Relaxed structures: R-3m BaSiF6(10-10) on Fm-3m PbSe(100)

2 cells of BaSiF6(10-10) on 5 of PbSe(100), with [1-21-3] along [01-3]; the film is strained by −1.0% and −3.7% in the plane and +2.6% along its normal. The learned potential PET-MAD placed the film on the substrate, for up to three pairs of terminations. DFT then relaxed up to 6 Å on each side of the interface, with the rest of the substrate held and the rest of the film rigid, and the same atoms of each slab alone.

The interface (18 Ba, 108 F, 40 Pb, 40 Se and 18 Si atoms), relaxed in r2SCAN+rVV10:
224
Lattice="4.3452 8.6904 0 -8.6904 4.3452 0 0 0 57.6" pbc="T T F"
Se -4.348 4.338 7.042
Se -0.002 4.338 7.042
Se -4.348 8.683 7.042
Se -0.003 8.683 7.042
Se -4.348 13.028 7.042
Pb -2.178 2.171 7.062
Pb -6.523 6.516 7.062
Pb -2.178 6.516 7.062
Pb 2.167 6.516 7.062
Pb -2.178 10.861 7.062
Se -2.177 2.169 9.947
Pb -4.349 4.345 9.94
Pb -0.003 4.345 9.94
Se -6.522 6.514 9.947
Se -2.177 6.514 9.947
Se 2.168 6.514 9.947
Pb -4.349 8.69 9.94
Pb -0.003 8.69 9.94
Pb 4.342 8.69 9.94
Se -2.177 10.859 9.947
Se 0 0 13.149
Pb -2.173 2.173 13.149
Se -4.345 4.345 13.149
Se 0 4.345 13.149
Pb -6.518 6.518 13.149
Pb -2.173 6.518 13.149
Pb 2.173 6.518 13.149
Se -4.345 8.69 13.149
Se 0 8.69 13.149
Pb -2.173 10.863 13.149
Pb 0 0 16.221
Se -2.173 2.173 16.221
Pb -4.345 4.345 16.221
Pb 0 4.345 16.221
Se -6.518 6.518 16.221
Se -2.173 6.518 16.221
Se 2.173 6.518 16.221
Pb -4.345 8.69 16.221
Pb 0 8.69 16.221
Se -2.173 10.863 16.221
Se 0 0 19.294
Pb -2.173 2.173 19.294
Se -4.345 4.345 19.294
Se 0 4.345 19.294
Pb -6.518 6.518 19.294
Pb -2.173 6.518 19.294
Pb 2.173 6.518 19.294
Se -4.345 8.69 19.294
Se 0 8.69 19.294
Pb -2.173 10.863 19.294
Pb 0 0 22.366
Se -2.173 2.173 22.366
Pb -4.345 4.345 22.366
Pb 0 4.345 22.366
Se -6.518 6.518 22.366
Se -2.173 6.518 22.366
Se 2.173 6.518 22.366
Pb -4.345 8.69 22.366
Pb 0 8.69 22.366
Se -2.173 10.863 22.366
Se -4.376 4.33 25.526
Se -0.042 4.353 25.52
Pb -6.523 6.524 25.508
Pb 2.163 6.516 25.497
Se -4.364 8.671 25.519
Se 4.329 8.686 25.489
Pb -2.207 2.175 25.588
Pb -2.205 6.504 25.571
Se -0.021 8.666 25.582
Pb -2.168 10.81 25.561
Pb -8.616 4.367 28.324
Pb 0.081 4.396 28.416
Se -6.596 6.539 28.402
Se 2.182 6.532 28.367
Pb -4.37 8.645 28.428
Se -2.213 2.171 28.538
Pb -4.42 4.271 28.489
Pb 0.104 8.657 28.544
Se -2.251 10.787 28.489
Se -2.294 6.468 28.59
F 0.086 6.414 30.844
F -6.576 4.392 30.857
F -4.957 6.134 31.41
F 1.584 8.263 31.385
F -4.248 3.898 31.453
F 2.362 6.056 31.678
Si -5.538 4.745 32.132
Ba -2.312 5.821 32.116
Si 1.007 6.895 32.162
Ba -4.48 12.315 32.269
F -0.372 7.758 32.723
F -6.099 3.31 32.892
F -6.849 5.579 32.854
F -3.135 1.852 32.992
F 0.383 5.526 32.981
F -5.274 8.323 32.998
F -1.606 3.651 33.469
F -4.585 5.077 33.506
F -3.742 10.138 33.489
F -0.831 1.444 33.563
F 1.833 7.352 33.582
F -2.998 7.916 33.574
Si -2.153 2.253 34.266
Ba 1.146 3.34 34.328
Si -4.31 8.736 34.273
Ba -1.018 9.836 34.318
F -3.44 3.082 34.989
F -5.597 9.604 34.96
F -2.039 5.899 35.061
F -4.848 7.351 35.081
F 1.685 9.559 35.099
F -4.219 12.416 35.061
F -1.161 2.637 35.579
F -3.336 9.137 35.592
F -6.316 3.212 35.726
F 0.216 5.388 35.734
F -7.019 5.453 35.717
F -0.497 7.632 35.719
Si -7.608 4.036 36.424
Ba -4.346 5.115 36.408
Si -1.089 6.206 36.419
Ba 2.163 7.29 36.418
F -0.201 0.531 37.119
F -1.705 4.794 37.118
F -2.374 7.049 37.119
F -3.877 11.312 37.118
F 1.212 3.388 37.163
F -0.961 9.906 37.163
F -3.735 2.916 37.827
F -6.65 4.325 37.782
F -0.132 6.497 37.782
F -5.237 7.182 37.827
F -5.907 9.434 37.827
F 1.281 9.354 37.827
Ba -1.091 2.589 38.531
Si -6.522 8.02 38.529
Ba -3.264 9.107 38.531
Si -0.004 10.192 38.529
F 0.885 4.514 39.231
F -7.136 6.605 39.23
F -0.619 8.777 39.23
F -1.288 11.032 39.231
F -4.22 5.199 39.275
F 2.298 7.371 39.275
F -0.476 0.382 39.939
F -3.391 1.79 39.894
F -1.978 4.647 39.939
F -2.648 6.899 39.939
F -5.564 8.308 39.894
F -4.151 11.165 39.939
Ba -6.522 4.399 40.643
Si -3.263 5.485 40.641
Ba -0.005 6.572 40.643
Si 3.255 7.658 40.641
F -3.877 4.07 41.342
F 2.64 6.243 41.342
F -4.546 6.324 41.343
F 1.971 8.497 41.343
F -0.961 2.664 41.387
F -3.133 9.182 41.387
F -2.305 5.773 42.006
F -4.477 12.291 42.006
F 0.611 4.365 42.051
F -7.41 6.458 42.051
F -0.892 8.63 42.051
F -1.562 10.883 42.051
Ba -3.264 1.865 42.755
Si -0.004 2.95 42.753
Ba -5.436 8.383 42.755
Si -2.177 9.468 42.753
F -0.618 1.535 43.454
F -1.288 3.79 43.455
F -6.392 4.474 43.499
F 0.126 6.647 43.499
F -2.791 8.053 43.454
F -3.46 10.307 43.455
F 0.954 3.238 44.118
F -1.218 9.756 44.118
F -4.151 3.923 44.163
F 2.367 6.095 44.163
F -4.821 6.175 44.163
F 1.697 8.348 44.163
Si -5.434 4.76 44.863
Ba -2.167 5.859 44.876
Si 1.084 6.932 44.863
Ba -4.34 12.377 44.876
F -6.027 3.337 45.567
F 0.491 5.51 45.567
F -6.725 5.583 45.573
F -0.208 7.755 45.573
F -3.204 1.876 45.703
F -5.376 8.394 45.703
F -4.47 5.058 46.229
F 2.047 7.231 46.229
F -0.925 1.397 46.26
F -1.689 3.643 46.261
F -3.098 7.915 46.26
F -3.862 10.161 46.261
Si -2.201 2.216 47.018
Ba 1.015 3.297 46.987
Si -4.373 8.734 47.018
Ba -1.158 9.815 46.987
F -3.508 3.008 47.77
F -1.896 5.945 47.802
F -4.929 7.308 47.764
F -5.68 9.526 47.77
F 1.589 9.481 47.764
F -4.069 12.463 47.802
F -1.21 2.552 48.301
F -3.383 9.069 48.301
F -6.168 3.256 48.508
F 0.349 5.429 48.508
F -6.926 5.532 48.507
F -0.408 7.705 48.507
Ba -4.2 5.169 49.061
Ba 2.318 7.342 49.061
Si -7.505 4.076 49.242
Si -0.987 6.249 49.242
F -0.132 0.529 49.887
F -1.566 4.822 49.89
F -2.305 7.047 49.887
F -3.739 11.339 49.89
F -6.484 4.416 50.529
F 0.034 6.588 50.529

The strained slab of R-3m BaSiF6(10-10) alone (18 Ba, 108 F and 18 Si atoms), relaxed in r2SCAN+rVV10:
144
Lattice="4.3452 8.6904 0 -8.6904 4.3452 0 0 0 33.6" pbc="T T F"
F -6.57 4.38 6.963
F -0.053 6.554 6.961
F -4.225 3.933 7.606
F -4.967 6.148 7.608
F 2.292 6.107 7.605
F 1.551 8.32 7.61
Si -5.548 4.721 8.252
Si 0.969 6.893 8.252
Ba -2.334 5.8 8.417
Ba -4.507 12.318 8.417
F -6.119 3.267 8.991
F 0.399 5.438 8.991
F -6.879 5.537 8.996
F -0.362 7.71 8.995
F -3.147 1.903 9.171
F -5.319 8.419 9.171
F -0.846 1.442 9.711
F -1.599 3.668 9.719
F -4.641 5.019 9.693
F 1.875 7.195 9.693
F -3.019 7.96 9.71
F -3.772 10.185 9.717
Si -2.155 2.237 10.452
Ba 1.145 3.328 10.474
Si -4.328 8.755 10.453
Ba -1.028 9.846 10.474
F -3.431 3.055 11.206
F -2.07 5.906 11.214
F -4.84 7.327 11.203
F 1.677 9.502 11.206
F -5.604 9.574 11.206
F -4.243 12.426 11.215
F -1.155 2.575 11.77
F -3.327 9.093 11.771
F -6.331 3.206 11.881
F 0.187 5.378 11.883
F -7.033 5.465 11.889
F -0.515 7.638 11.889
Si -7.623 4.036 12.579
Ba -4.371 5.109 12.574
Si -1.106 6.208 12.578
Ba 2.146 7.282 12.574
F -0.215 0.528 13.28
F 1.198 3.385 13.324
F -1.719 4.792 13.279
F -2.388 7.046 13.28
F -0.975 9.903 13.324
F -3.892 11.309 13.279
F -6.664 4.322 13.942
F -0.146 6.495 13.942
F -3.749 2.914 13.988
F -5.251 7.179 13.987
F -5.921 9.432 13.988
F 1.267 9.352 13.987
Ba -1.105 2.586 14.691
Si -6.536 8.017 14.69
Ba -3.278 9.104 14.691
Si -0.018 10.19 14.69
F 0.871 4.511 15.392
F -4.234 5.196 15.436
F -7.15 6.602 15.391
F 2.284 7.369 15.436
F -0.633 8.775 15.391
F -1.302 11.029 15.392
F -0.49 0.379 16.1
F -3.405 1.787 16.054
F -1.992 4.644 16.099
F -2.662 6.897 16.1
F -5.578 8.305 16.054
F -4.165 11.162 16.099
Ba -6.537 4.397 16.803
Si -3.277 5.482 16.802
Ba -0.019 6.57 16.803
Si 3.241 7.655 16.802
F -0.975 2.661 17.548
F -3.891 4.067 17.503
F 2.626 6.24 17.503
F -4.561 6.322 17.504
F 1.957 8.494 17.504
F -3.147 9.179 17.548
F 0.596 4.362 18.212
F -2.319 5.771 18.166
F -7.424 6.455 18.211
F -0.906 8.627 18.211
F -1.576 10.88 18.212
F -4.491 12.288 18.166
Ba -3.278 1.862 18.916
Si -0.018 2.948 18.914
Ba -5.45 8.38 18.916
Si -2.191 9.466 18.914
F -0.633 1.533 19.615
F -1.302 3.787 19.616
F -2.805 8.051 19.615
F -3.474 10.305 19.616
F -6.406 4.472 19.66
F 0.111 6.644 19.66
F 0.94 3.236 20.278
F -4.165 3.92 20.323
F 2.353 6.093 20.323
F -4.835 6.173 20.324
F 1.683 8.345 20.324
F -1.232 9.754 20.278
Si -5.448 4.757 21.024
Ba -2.181 5.857 21.037
Si 1.07 6.93 21.024
Ba -4.354 12.375 21.037
F -6.041 3.335 21.727
F 0.477 5.507 21.727
F -6.739 5.58 21.733
F -0.222 7.753 21.733
F -3.218 1.874 21.863
F -5.391 8.392 21.863
F -0.94 1.395 22.421
F -1.704 3.64 22.422
F -4.484 5.056 22.39
F 2.033 7.228 22.39
F -3.112 7.913 22.421
F -3.876 10.158 22.422
Ba 1.001 3.294 23.148
Ba -1.172 9.812 23.148
Si -2.215 2.214 23.178
Si -4.387 8.732 23.178
F -3.522 3.005 23.93
F -4.943 7.306 23.924
F -5.694 9.523 23.93
F 1.575 9.478 23.924
F -1.91 5.942 23.962
F -4.083 12.46 23.962
F -1.224 2.549 24.462
F -3.397 9.067 24.462
F -6.183 3.254 24.668
F 0.335 5.426 24.668
F -6.94 5.53 24.668
F -0.422 7.702 24.668
Ba -4.214 5.167 25.221
Ba 2.304 7.339 25.221
Si -7.519 4.074 25.402
Si -1.001 6.246 25.402
F -0.146 0.527 26.047
F -2.319 7.044 26.047
F -1.58 4.819 26.05
F -3.753 11.337 26.05
F -6.498 4.413 26.689
F 0.02 6.586 26.689
